Relaxed structures from a DFT study of interstitial C at the coincidence interface of tetragonal MoSi2(110) with Ti-terminated TiN(111)

They can include metastable forms and reference structures, such as a clean host or a free molecule. Learned potentials proposed many of the starting structures, and made any amorphous part.

A periodic cell (CMo24N27Si48Ti36), relaxed in r2SCAN with the first 30 atoms held:
136
Lattice="9.0347 0 0 4.4959 7.8367 0 1.122 0.6498 23.1592" pbc="T T T"
N 4.575 0.824 18.735
N 7.619 0.826 18.731
N 10.599 6.022 18.735
N 1.582 0.815 18.808
N 3.077 3.427 18.798
N 6.093 3.426 18.796
N 9.101 3.43 18.808
N 4.576 6.045 18.796
N 7.597 6.046 18.795
Ti 10.593 7.781 19.708
Ti 4.598 2.538 19.904
Ti 7.581 2.529 19.942
Ti 9.111 5.201 19.949
Ti 12.098 5.189 19.904
Ti 7.618 7.779 19.949
Ti 13.574 7.781 19.942
Ti 10.602 2.553 20.034
Ti 6.102 5.18 20.008
Si 3.794 1.314 22.154
Si 8.425 1.292 22.162
Si 6.063 2.586 22.18
Si 10.635 5.101 22.154
Si 12.868 6.437 22.18
Si 8.304 6.455 22.191
Mo 10.596 7.782 22.228
Mo 3.839 3.869 22.322
Mo 8.341 3.868 22.303
Mo 6.079 7.775 22.303
Si 10.629 2.568 22.502
Si 6.068 5.16 22.481
Mo 3.842 1.219 1.338
Si 6.099 2.532 1.339
Si 8.344 3.838 1.343
Mo 10.6 5.149 1.338
Si 3.828 6.453 1.339
Si 8.356 6.457 1.291
Si 10.588 7.75 1.286
Si 6.079 7.752 1.339
Mo 8.342 1.216 1.377
Si 1.605 2.546 1.411
Si 3.812 3.824 1.401
Mo 6.104 5.153 1.379
Si 2.728 0.546 3.602
Si 7.226 0.544 3.61
Si 4.954 1.836 3.602
Si 9.465 1.839 3.619
Mo 2.704 3.156 3.624
Mo 7.219 3.154 3.62
Si 4.978 4.472 3.625
Si 9.485 4.475 3.605
Si 7.205 5.763 3.621
Si 11.71 5.764 3.6
Mo 4.949 7.074 3.616
Mo 9.466 7.073 3.607
Mo 3.833 1.172 5.872
Mo 8.351 1.165 5.866
Si 6.101 2.488 5.881
Si 10.623 2.486 5.866
Si 3.822 3.778 5.874
Si 8.325 3.775 5.883
Mo 6.08 5.09 5.884
Mo 10.6 5.083 5.875
Si 8.348 6.398 5.854
Si 12.865 6.394 5.856
Si 6.063 7.685 5.872
Si 10.571 7.687 5.864
Si 2.725 0.488 8.105
Si 7.242 0.501 8.089
Si 9.447 1.782 8.078
Mo 2.703 3.104 8.131
Si 9.469 4.425 8.145
Si 11.72 5.712 8.144
Mo 4.946 7.004 8.135
Mo 9.455 7.016 8.116
Si 4.956 1.797 8.156
Mo 7.21 3.102 8.151
Si 4.957 4.399 8.178
Si 7.208 5.684 8.166
Si 10.5 2.561 10.159
Si 6.176 7.43 10.241
Si 10.605 7.686 10.179
Mo 3.808 1.107 10.342
Mo 8.356 1.14 10.314
Mo 6.058 4.983 10.398
Mo 10.597 5.076 10.361
Si 6.118 2.339 10.507
Si 3.75 3.727 10.513
Si 8.351 3.73 10.523
Si 8.385 6.382 10.526
Si 12.84 6.413 10.5
C 1.552 1.055 11.337
Ti 4.655 2.638 12.741
Ti 10.654 2.633 12.727
Ti 10.593 7.827 12.66
Ti 7.571 2.621 12.778
Ti 9.087 5.183 12.772
Ti 12.156 5.184 12.759
Ti 13.645 7.848 12.753
Ti 7.581 7.852 12.757
Ti 6.109 5.245 12.926
N 3.107 1.737 13.895
N 6.106 1.726 13.903
N 9.119 1.742 13.895
N 4.595 4.34 13.942
N 7.614 4.34 13.941
N 10.621 4.366 13.911
N 9.108 6.947 13.886
N 6.093 6.995 13.919
N 12.114 6.951 13.874
Ti 7.602 0.841 15.06
Ti 1.583 0.854 15.13
Ti 4.612 0.852 15.056
Ti 3.094 3.471 15.114
Ti 6.102 3.46 15.13
Ti 9.107 3.473 15.122
Ti 4.581 6.09 15.121
Ti 7.605 6.09 15.129
Ti 10.617 6.083 15.053
N 4.584 2.583 16.341
N 7.618 2.581 16.343
N 9.108 5.183 16.344
N 12.113 5.184 16.342
N 7.583 7.82 16.344
N 10.601 7.809 16.304
N 13.621 7.82 16.344
N 10.617 2.586 16.353
N 6.096 5.197 16.377
Ti 6.102 1.717 17.546
Ti 9.078 6.913 17.541
Ti 12.125 6.921 17.539
Ti 3.088 1.698 17.588
Ti 9.108 1.696 17.593
Ti 4.596 4.318 17.616
Ti 7.591 4.312 17.635
Ti 10.611 4.308 17.588
Ti 6.082 6.916 17.633

A periodic cell (CMo24N27Si48Ti36), relaxed in r2SCAN with the first 30 atoms held:
136
Lattice="9.0347 0 0 4.4959 7.8367 0 1.122 0.6498 23.1592" pbc="T T T"
N 4.575 0.824 18.735
N 7.619 0.826 18.731
N 10.599 6.022 18.735
N 1.582 0.815 18.808
N 3.077 3.427 18.798
N 6.093 3.426 18.796
N 9.101 3.43 18.808
N 4.576 6.045 18.796
N 7.597 6.046 18.795
Ti 10.593 7.781 19.708
Ti 4.598 2.538 19.904
Ti 7.581 2.529 19.942
Ti 9.111 5.201 19.949
Ti 12.098 5.189 19.904
Ti 7.618 7.779 19.949
Ti 13.574 7.781 19.942
Ti 10.602 2.553 20.034
Ti 6.102 5.18 20.008
Si 3.794 1.314 22.154
Si 8.425 1.292 22.162
Si 6.063 2.586 22.18
Si 10.635 5.101 22.154
Si 12.868 6.437 22.18
Si 8.304 6.455 22.191
Mo 10.596 7.782 22.228
Mo 3.839 3.869 22.322
Mo 8.341 3.868 22.303
Mo 6.079 7.775 22.303
Si 10.629 2.568 22.502
Si 6.068 5.16 22.481
Mo 3.845 1.268 1.337
Si 6.102 2.581 1.34
Si 8.349 3.888 1.337
Mo 10.605 5.198 1.337
Si 3.831 6.502 1.341
Si 8.358 6.506 1.292
Si 6.082 7.8 1.339
Si 10.591 7.799 1.284
Mo 8.344 1.265 1.379
Si 1.607 2.597 1.408
Si 3.814 3.875 1.403
Mo 6.107 5.202 1.375
Si 2.732 0.641 3.603
Si 7.233 0.641 3.612
Si 4.958 1.932 3.599
Si 9.472 1.937 3.616
Mo 2.71 3.254 3.623
Mo 7.226 3.253 3.615
Si 4.985 4.572 3.625
Si 9.493 4.575 3.6
Si 7.212 5.863 3.616
Si 11.718 5.863 3.602
Mo 4.956 7.172 3.618
Mo 9.472 7.171 3.603
Mo 3.841 1.311 5.868
Mo 8.357 1.313 5.864
Si 6.11 2.633 5.871
Si 10.631 2.628 5.868
Si 3.831 3.924 5.862
Si 8.342 3.925 5.855
Mo 6.096 5.231 5.882
Mo 10.609 5.233 5.871
Si 8.355 6.542 5.861
Si 12.883 6.543 5.883
Si 6.072 7.828 5.879
Si 10.58 7.828 5.853
Si 7.256 0.686 8.074
Si 4.949 1.983 8.099
Si 9.462 1.967 8.076
Mo 2.715 3.295 8.108
Mo 7.223 3.305 8.132
Si 9.482 4.598 8.141
Si 11.736 5.884 8.141
Mo 9.465 7.201 8.123
Si 2.719 0.671 8.154
Si 4.963 4.624 8.172
Si 7.21 5.907 8.181
Mo 4.961 7.203 8.154
Si 10.592 2.615 10.146
Si 5.992 2.874 10.235
Si 10.704 7.726 10.156
Mo 8.337 1.324 10.3
Mo 3.87 1.354 10.328
Mo 10.603 5.239 10.352
Mo 6.103 5.301 10.416
Si 3.732 3.894 10.537
Si 8.402 3.872 10.522
Si 8.386 6.57 10.487
Si 12.875 6.571 10.506
Si 6.051 7.989 10.536
C 6.126 1.393 11.297
Ti 10.618 2.543 12.621
Ti 4.633 2.499 12.741
Ti 7.548 2.499 12.746
Ti 7.548 7.724 12.746
Ti 9.051 5.167 12.754
Ti 12.145 5.162 12.768
Ti 10.573 7.746 12.758
Ti 13.635 7.73 12.783
Ti 6.085 5.119 12.949
N 3.088 1.665 13.866
N 9.099 1.67 13.867
N 4.564 4.25 13.935
N 7.605 4.252 13.928
N 10.601 4.273 13.869
N 6.08 6.889 13.938
N 9.078 6.881 13.911
N 12.101 6.888 13.904
N 6.091 1.661 14.004
Ti 1.575 0.798 15.095
Ti 4.577 0.772 15.081
Ti 7.61 0.773 15.089
Ti 3.079 3.403 15.084
Ti 6.085 3.399 15.136
Ti 9.095 3.401 15.085
Ti 4.561 6.025 15.133
Ti 7.598 6.029 15.133
Ti 10.6 6.002 15.082
N 4.564 2.546 16.343
N 7.619 2.547 16.343
N 10.608 2.542 16.339
N 9.1 5.136 16.343
N 12.102 5.137 16.343
N 7.568 7.779 16.346
N 10.591 7.759 16.315
N 13.622 7.782 16.347
N 6.088 5.152 16.385
Ti 6.099 1.699 17.547
Ti 3.082 1.683 17.586
Ti 9.106 1.68 17.592
Ti 4.588 4.3 17.622
Ti 7.592 4.295 17.636
Ti 10.606 4.291 17.578
Ti 6.078 6.9 17.626
Ti 9.076 6.892 17.553
Ti 12.119 6.899 17.552

A periodic cell (CMo24N27Si48Ti36), relaxed in r2SCAN with the first 30 atoms held:
136
Lattice="9.0347 0 0 4.4959 7.8367 0 1.122 0.6498 23.1592" pbc="T T T"
N 4.575 0.824 18.735
N 7.619 0.826 18.731
N 10.599 6.022 18.735
N 1.582 0.815 18.808
N 3.077 3.427 18.798
N 6.093 3.426 18.796
N 9.101 3.43 18.808
N 4.576 6.045 18.796
N 7.597 6.046 18.795
Ti 10.593 7.781 19.708
Ti 4.598 2.538 19.904
Ti 7.581 2.529 19.942
Ti 9.111 5.201 19.949
Ti 12.098 5.189 19.904
Ti 7.618 7.779 19.949
Ti 13.574 7.781 19.942
Ti 10.602 2.553 20.034
Ti 6.102 5.18 20.008
Si 3.794 1.314 22.154
Si 8.425 1.292 22.162
Si 6.063 2.586 22.18
Si 10.635 5.101 22.154
Si 12.868 6.437 22.18
Si 8.304 6.455 22.191
Mo 10.596 7.782 22.228
Mo 3.839 3.869 22.322
Mo 8.341 3.868 22.303
Mo 6.079 7.775 22.303
Si 10.629 2.568 22.502
Si 6.068 5.16 22.481
Mo 3.868 1.261 1.335
Si 6.124 2.573 1.34
Si 8.371 3.879 1.333
Mo 10.627 5.19 1.335
Si 3.853 6.494 1.34
Si 8.38 6.498 1.29
Si 6.104 7.793 1.334
Si 10.612 7.79 1.281
Mo 8.366 1.257 1.379
Si 1.628 2.587 1.405
Si 3.835 3.865 1.399
Mo 6.128 5.194 1.371
Si 2.775 0.625 3.602
Si 7.273 0.623 3.61
Si 5.001 1.915 3.594
Si 9.511 1.919 3.611
Mo 2.751 3.237 3.617
Mo 7.268 3.236 3.613
Si 5.028 4.556 3.618
Si 9.533 4.557 3.602
Si 7.259 5.848 3.601
Si 11.759 5.846 3.594
Mo 4.998 7.155 3.613
Mo 9.515 7.154 3.598
Si 10.69 2.601 5.85
Si 3.894 3.898 5.842
Mo 3.906 1.287 5.865
Mo 8.416 1.284 5.86
Si 6.174 2.604 5.87
Si 8.398 3.898 5.871
Mo 6.161 5.212 5.864
Mo 10.669 5.208 5.865
Si 8.418 6.518 5.854
Si 12.941 6.52 5.87
Si 6.135 7.805 5.871
Si 10.641 7.806 5.853
Si 9.528 1.928 8.047
Si 2.8 0.643 8.133
Si 7.324 0.651 8.094
Si 5.05 1.949 8.136
Mo 2.804 3.266 8.076
Mo 7.308 3.262 8.149
Si 5.097 4.594 8.071
Si 9.562 4.567 8.133
Si 11.814 5.869 8.136
Mo 9.541 7.167 8.115
Si 7.306 5.873 8.19
Mo 5.042 7.175 8.15
Si 10.655 2.577 10.121
Si 4.056 3.99 10.204
Si 10.7 7.837 10.193
Mo 8.43 1.291 10.329
Mo 3.908 1.353 10.344
Mo 10.729 5.174 10.347
Mo 6.223 5.243 10.387
Si 6.197 2.597 10.505
Si 8.47 3.833 10.527
Si 12.949 6.541 10.508
Si 8.522 6.579 10.487
Si 6.116 7.896 10.525
C 2.891 3.315 11.46
Ti 10.545 2.529 12.728
Ti 9.007 5.177 12.743
Ti 7.544 7.705 12.743
Ti 10.528 7.747 12.666
Ti 4.527 2.555 12.77
Ti 7.572 2.567 12.793
Ti 12.074 5.122 12.771
Ti 13.6 7.761 12.793
Ti 6.032 5.144 12.933
N 3.04 1.655 13.901
N 6.063 1.661 13.885
N 9.05 1.656 13.926
N 4.516 4.263 13.935
N 7.564 4.276 13.943
N 10.553 4.283 13.902
N 6.044 6.903 13.943
N 9.055 6.892 13.907
N 12.064 6.9 13.884
Ti 1.541 0.787 15.131
Ti 4.574 0.794 15.064
Ti 7.562 0.794 15.067
Ti 3.043 3.409 15.132
Ti 6.046 3.403 15.13
Ti 9.056 3.412 15.13
Ti 4.532 6.018 15.131
Ti 7.564 6.029 15.126
Ti 10.57 6.037 15.064
N 4.551 2.546 16.347
N 7.589 2.549 16.348
N 9.08 5.15 16.343
N 12.079 5.146 16.346
N 7.557 7.78 16.344
N 10.566 7.767 16.309
N 13.595 7.78 16.348
N 10.583 2.544 16.356
N 6.069 5.162 16.38
Ti 6.089 1.699 17.542
Ti 9.063 6.895 17.548
Ti 12.11 6.902 17.541
Ti 3.075 1.684 17.589
Ti 9.099 1.683 17.6
Ti 4.584 4.301 17.62
Ti 7.578 4.295 17.634
Ti 10.599 4.295 17.589
Ti 6.069 6.901 17.635

A periodic cell (CMo24N27Si48Ti36), relaxed in r2SCAN with the first 30 atoms held:
136
Lattice="9.0347 0 0 4.4959 7.8367 0 1.122 0.6498 23.1592" pbc="T T T"
N 4.575 0.824 18.735
N 7.619 0.826 18.731
N 10.599 6.022 18.735
N 1.582 0.815 18.808
N 3.077 3.427 18.798
N 6.093 3.426 18.796
N 9.101 3.43 18.808
N 4.576 6.045 18.796
N 7.597 6.046 18.795
Ti 10.593 7.781 19.708
Ti 4.598 2.538 19.904
Ti 7.581 2.529 19.942
Ti 9.111 5.201 19.949
Ti 12.098 5.189 19.904
Ti 7.618 7.779 19.949
Ti 13.574 7.781 19.942
Ti 10.602 2.553 20.034
Ti 6.102 5.18 20.008
Si 3.794 1.314 22.154
Si 8.425 1.292 22.162
Si 6.063 2.586 22.18
Si 10.635 5.101 22.154
Si 12.868 6.437 22.18
Si 8.304 6.455 22.191
Mo 10.596 7.782 22.228
Mo 3.839 3.869 22.322
Mo 8.341 3.868 22.303
Mo 6.079 7.775 22.303
Si 10.629 2.568 22.502
Si 6.068 5.16 22.481
Mo 3.822 1.266 1.332
Si 6.08 2.579 1.338
Si 8.326 3.886 1.338
Mo 10.582 5.194 1.333
Si 3.807 6.499 1.337
Si 8.335 6.503 1.29
Si 6.059 7.797 1.34
Si 10.568 7.797 1.286
Mo 8.321 1.262 1.373
Si 1.583 2.594 1.409
Si 3.791 3.873 1.4
Mo 6.085 5.2 1.373
Si 2.687 0.637 3.596
Si 7.187 0.636 3.608
Si 4.917 1.929 3.595
Si 9.425 1.933 3.615
Mo 2.665 3.249 3.617
Mo 7.182 3.248 3.609
Si 4.938 4.567 3.621
Si 9.446 4.569 3.6
Si 7.167 5.857 3.619
Si 11.672 5.859 3.601
Mo 4.908 7.167 3.609
Mo 9.426 7.167 3.598
Mo 3.777 1.303 5.854
Mo 8.287 1.305 5.856
Si 6.045 2.628 5.867
Si 10.562 2.623 5.856
Si 3.768 3.921 5.863
Si 8.272 3.919 5.869
Mo 6.027 5.225 5.87
Mo 10.541 5.228 5.862
Si 8.29 6.534 5.861
Si 12.809 6.532 5.88
Si 5.997 7.819 5.858
Si 10.514 7.823 5.853
Si 2.603 0.658 8.069
Si 7.159 0.686 8.088
Si 4.887 1.982 8.101
Si 9.374 1.956 8.066
Mo 2.628 3.3 8.085
Mo 7.142 3.295 8.132
Si 9.397 4.597 8.142
Mo 4.861 7.192 8.132
Mo 9.37 7.195 8.128
Si 4.877 4.599 8.188
Si 7.108 5.89 8.166
Si 11.642 5.893 8.152
Si 10.473 2.651 10.135
Mo 3.662 1.376 10.214
Mo 8.252 1.331 10.32
Si 10.544 7.862 10.252
Si 6.074 2.675 10.42
Mo 10.523 5.244 10.363
Mo 5.974 5.268 10.411
Si 8.247 6.474 10.403
Si 3.669 3.878 10.501
Si 8.303 3.876 10.53
Si 12.757 6.602 10.498
Si 5.969 7.949 10.494
C 4.859 0.669 11.616
Ti 10.638 2.559 12.623
Ti 4.633 2.516 12.715
Ti 9.098 5.162 12.749
Ti 12.179 5.172 12.742
Ti 7.649 7.758 12.683
Ti 7.617 2.556 12.778
Ti 10.621 7.748 12.837
Ti 13.657 7.737 12.779
Ti 6.122 5.148 12.945
N 3.114 1.67 13.862
N 9.139 1.678 13.871
N 4.609 4.27 13.936
N 7.633 4.279 13.94
N 10.633 4.286 13.867
N 6.125 6.903 13.931
N 9.116 6.876 13.95
N 12.181 6.87 13.933
N 6.14 1.682 13.952
Ti 1.6 0.8 15.078
Ti 4.615 0.803 15.107
Ti 7.656 0.791 15.098
Ti 3.106 3.423 15.073
Ti 6.112 3.399 15.137
Ti 9.129 3.411 15.094
Ti 7.626 6.039 15.135
Ti 10.657 6.001 15.091
Ti 4.601 6.021 15.156
N 10.63 2.546 16.337
N 4.583 2.556 16.344
N 7.635 2.551 16.345
N 9.12 5.145 16.344
N 12.123 5.136 16.348
N 7.584 7.787 16.345
N 10.614 7.769 16.319
N 13.646 7.788 16.348
N 6.117 5.158 16.386
Ti 12.129 6.904 17.547
Ti 3.093 1.683 17.581
Ti 6.111 1.701 17.553
Ti 9.117 1.682 17.593
Ti 4.595 4.299 17.613
Ti 7.597 4.295 17.639
Ti 10.618 4.293 17.582
Ti 6.088 6.908 17.629
Ti 9.084 6.894 17.554

A periodic cell (CMo24N27Si48Ti36), relaxed in r2SCAN with the first 30 atoms held:
136
Lattice="9.0347 0 0 4.4959 7.8367 0 1.122 0.6498 23.1592" pbc="T T T"
N 4.575 0.824 18.735
N 7.619 0.826 18.731
N 10.599 6.022 18.735
N 1.582 0.815 18.808
N 3.077 3.427 18.798
N 6.093 3.426 18.796
N 9.101 3.43 18.808
N 4.576 6.045 18.796
N 7.597 6.046 18.795
Ti 10.593 7.781 19.708
Ti 4.598 2.538 19.904
Ti 7.581 2.529 19.942
Ti 9.111 5.201 19.949
Ti 12.098 5.189 19.904
Ti 7.618 7.779 19.949
Ti 13.574 7.781 19.942
Ti 10.602 2.553 20.034
Ti 6.102 5.18 20.008
Si 3.794 1.314 22.154
Si 8.425 1.292 22.162
Si 6.063 2.586 22.18
Si 10.635 5.101 22.154
Si 12.868 6.437 22.18
Si 8.304 6.455 22.191
Mo 10.596 7.782 22.228
Mo 3.839 3.869 22.322
Mo 8.341 3.868 22.303
Mo 6.079 7.775 22.303
Si 10.629 2.568 22.502
Si 6.068 5.16 22.481
Mo 3.863 1.252 1.333
Si 6.12 2.563 1.342
Si 8.367 3.87 1.337
Mo 10.623 5.181 1.334
Si 3.848 6.484 1.343
Si 8.375 6.488 1.293
Si 6.1 7.783 1.338
Si 10.609 7.781 1.285
Mo 8.362 1.247 1.378
Si 1.624 2.578 1.409
Si 3.832 3.856 1.403
Mo 6.125 5.185 1.372
Si 2.767 0.607 3.601
Si 7.269 0.606 3.614
Si 4.994 1.898 3.599
Si 9.507 1.902 3.617
Mo 2.745 3.218 3.619
Mo 7.261 3.218 3.611
Si 5.018 4.535 3.624
Si 9.528 4.539 3.604
Si 7.248 5.827 3.617
Si 11.754 5.828 3.603
Mo 4.991 7.136 3.614
Mo 9.508 7.136 3.597
Mo 3.892 1.26 5.859
Mo 8.409 1.26 5.859
Si 6.16 2.581 5.872
Si 10.684 2.578 5.872
Si 3.886 3.875 5.866
Si 8.393 3.87 5.864
Mo 6.148 5.18 5.875
Mo 10.663 5.18 5.864
Si 8.408 6.49 5.854
Si 12.933 6.487 5.884
Si 6.123 7.777 5.872
Si 10.633 7.779 5.851
Si 2.783 0.604 8.139
Si 7.316 0.612 8.083
Si 5.008 1.913 8.107
Si 9.529 1.901 8.074
Mo 2.784 3.23 8.102
Mo 7.297 3.228 8.127
Si 9.556 4.536 8.144
Si 7.295 5.837 8.142
Mo 5.022 7.138 8.145
Mo 9.536 7.131 8.102
Si 5.048 4.54 8.206
Si 11.805 5.824 8.15
Si 10.682 2.532 10.152
Si 10.697 7.757 10.196
Mo 3.9 1.25 10.32
Mo 8.418 1.25 10.326
Si 6.205 2.398 10.301
Mo 10.694 5.173 10.366
Mo 6.229 5.271 10.359
Si 3.869 3.798 10.547
Si 8.532 3.79 10.483
Si 8.471 6.534 10.463
Si 12.95 6.498 10.503
Si 6.111 7.856 10.502
C 5.82 3.632 11.604
Ti 10.585 2.554 12.643
Ti 7.518 2.625 12.729
Ti 9.044 5.176 12.725
Ti 7.551 7.731 12.722
Ti 10.536 7.73 12.676
Ti 4.595 2.551 12.805
Ti 12.061 5.171 12.791
Ti 13.611 7.764 12.772
Ti 6.029 5.114 12.978
N 3.017 1.665 13.89
N 6.082 1.665 13.879
N 9.08 1.692 13.872
N 7.579 4.291 13.948
N 10.57 4.286 13.884
N 6.051 6.934 13.94
N 9.052 6.897 13.892
N 12.082 6.912 13.886
N 4.516 4.285 13.992
Ti 7.578 0.805 15.049
Ti 1.556 0.804 15.105
Ti 4.565 0.797 15.061
Ti 3.043 3.417 15.113
Ti 9.083 3.418 15.096
Ti 10.568 6.047 15.06
Ti 7.575 6.054 15.124
Ti 6.057 3.407 15.178
Ti 4.529 6.056 15.157
N 7.603 2.555 16.341
N 10.586 2.554 16.348
N 9.085 5.151 16.34
N 12.08 5.151 16.345
N 7.558 7.791 16.344
N 10.578 7.779 16.304
N 13.599 7.798 16.346
N 4.55 2.548 16.352
N 6.074 5.171 16.387
Ti 6.095 1.703 17.545
Ti 9.066 6.899 17.543
Ti 12.111 6.907 17.539
Ti 3.079 1.689 17.581
Ti 9.094 1.685 17.582
Ti 4.585 4.303 17.628
Ti 7.584 4.301 17.636
Ti 10.6 4.3 17.585
Ti 6.073 6.905 17.635

A periodic cell (CMo24N27Si48Ti36), relaxed in r2SCAN with the first 30 atoms held:
136
Lattice="9.0347 0 0 4.4959 7.8367 0 1.122 0.6498 23.1592" pbc="T T T"
N 4.575 0.824 18.735
N 7.619 0.826 18.731
N 10.599 6.022 18.735
N 1.582 0.815 18.808
N 3.077 3.427 18.798
N 6.093 3.426 18.796
N 9.101 3.43 18.808
N 4.576 6.045 18.796
N 7.597 6.046 18.795
Ti 10.593 7.781 19.708
Ti 4.598 2.538 19.904
Ti 7.581 2.529 19.942
Ti 9.111 5.201 19.949
Ti 12.098 5.189 19.904
Ti 7.618 7.779 19.949
Ti 13.574 7.781 19.942
Ti 10.602 2.553 20.034
Ti 6.102 5.18 20.008
Si 3.794 1.314 22.154
Si 8.425 1.292 22.162
Si 6.063 2.586 22.18
Si 10.635 5.101 22.154
Si 12.868 6.437 22.18
Si 8.304 6.455 22.191
Mo 10.596 7.782 22.228
Mo 3.839 3.869 22.322
Mo 8.341 3.868 22.303
Mo 6.079 7.775 22.303
Si 10.629 2.568 22.502
Si 6.068 5.16 22.481
Mo 3.83 1.239 1.332
Si 6.086 2.552 1.335
Si 8.333 3.859 1.337
Mo 10.588 5.169 1.332
Si 3.815 6.473 1.335
Si 8.343 6.477 1.286
Si 6.066 7.772 1.337
Si 10.576 7.771 1.282
Mo 8.329 1.237 1.373
Si 1.592 2.568 1.407
Si 3.798 3.845 1.397
Mo 6.091 5.173 1.373
Si 2.703 0.587 3.595
Si 7.205 0.586 3.601
Si 4.929 1.876 3.597
Si 9.443 1.882 3.609
Mo 2.68 3.198 3.615
Mo 7.195 3.195 3.61
Si 4.95 4.512 3.61
Si 9.462 4.516 3.594
Si 7.18 5.804 3.611
Si 11.688 5.806 3.597
Mo 4.925 7.115 3.61
Mo 9.442 7.114 3.594
Si 8.31 6.458 5.832
Si 10.538 7.75 5.833
Mo 3.796 1.233 5.861
Mo 8.318 1.231 5.853
Si 6.064 2.549 5.87
Si 10.588 2.546 5.859
Si 3.788 3.84 5.863
Si 8.291 3.835 5.864
Mo 6.041 5.145 5.862
Mo 10.565 5.144 5.861
Si 12.836 6.456 5.87
Si 6.024 7.749 5.864
Si 7.212 0.59 8.038
Si 2.659 0.567 8.129
Si 4.91 1.876 8.129
Si 9.412 1.865 8.08
Mo 2.664 3.189 8.11
Mo 7.16 3.184 8.145
Si 9.422 4.49 8.129
Si 7.109 5.763 8.071
Si 11.677 5.791 8.129
Mo 4.897 7.092 8.145
Mo 9.4 7.091 8.068
Si 4.901 4.485 8.2
Si 10.603 7.788 10.121
Si 10.538 2.517 10.159
Si 8.154 6.369 10.2
Mo 3.81 1.165 10.33
Mo 8.303 1.223 10.315
Mo 10.513 5.19 10.331
Mo 6.003 5.123 10.4
Si 6.084 2.492 10.507
Si 3.66 3.766 10.518
Si 8.332 3.786 10.526
Si 12.796 6.503 10.508
Si 6.002 7.808 10.526
C 9.351 7.063 11.421
Ti 10.646 2.579 12.629
Ti 4.629 2.621 12.751
Ti 7.599 2.594 12.792
Ti 9.118 5.242 12.756
Ti 12.183 5.176 12.751
Ti 7.655 7.766 12.756
Ti 10.623 7.799 12.785
Ti 13.639 7.767 12.792
Ti 6.137 5.202 12.946
N 3.113 1.695 13.871
N 6.117 1.713 13.915
N 9.14 1.707 13.878
N 4.606 4.314 13.935
N 7.642 4.314 13.937
N 10.627 4.322 13.87
N 6.117 6.948 13.937
N 12.137 6.919 13.916
N 9.115 6.925 14.034
Ti 1.603 0.829 15.093
Ti 7.638 0.837 15.098
Ti 4.625 0.857 15.091
Ti 3.097 3.44 15.089
Ti 6.11 3.431 15.135
Ti 9.125 3.442 15.093
Ti 10.651 6.05 15.091
Ti 4.589 6.057 15.135
Ti 7.613 6.056 15.15
N 4.583 2.574 16.347
N 7.633 2.572 16.347
N 10.625 2.567 16.343
N 9.12 5.157 16.348
N 12.121 5.159 16.347
N 7.584 7.808 16.349
N 10.615 7.794 16.323
N 13.637 7.806 16.347
N 6.108 5.183 16.389
Ti 3.09 1.694 17.587
Ti 6.109 1.709 17.556
Ti 9.115 1.692 17.59
Ti 4.599 4.309 17.612
Ti 7.597 4.299 17.638
Ti 10.615 4.302 17.587
Ti 6.082 6.915 17.638
Ti 9.082 6.905 17.553
Ti 12.129 6.914 17.555
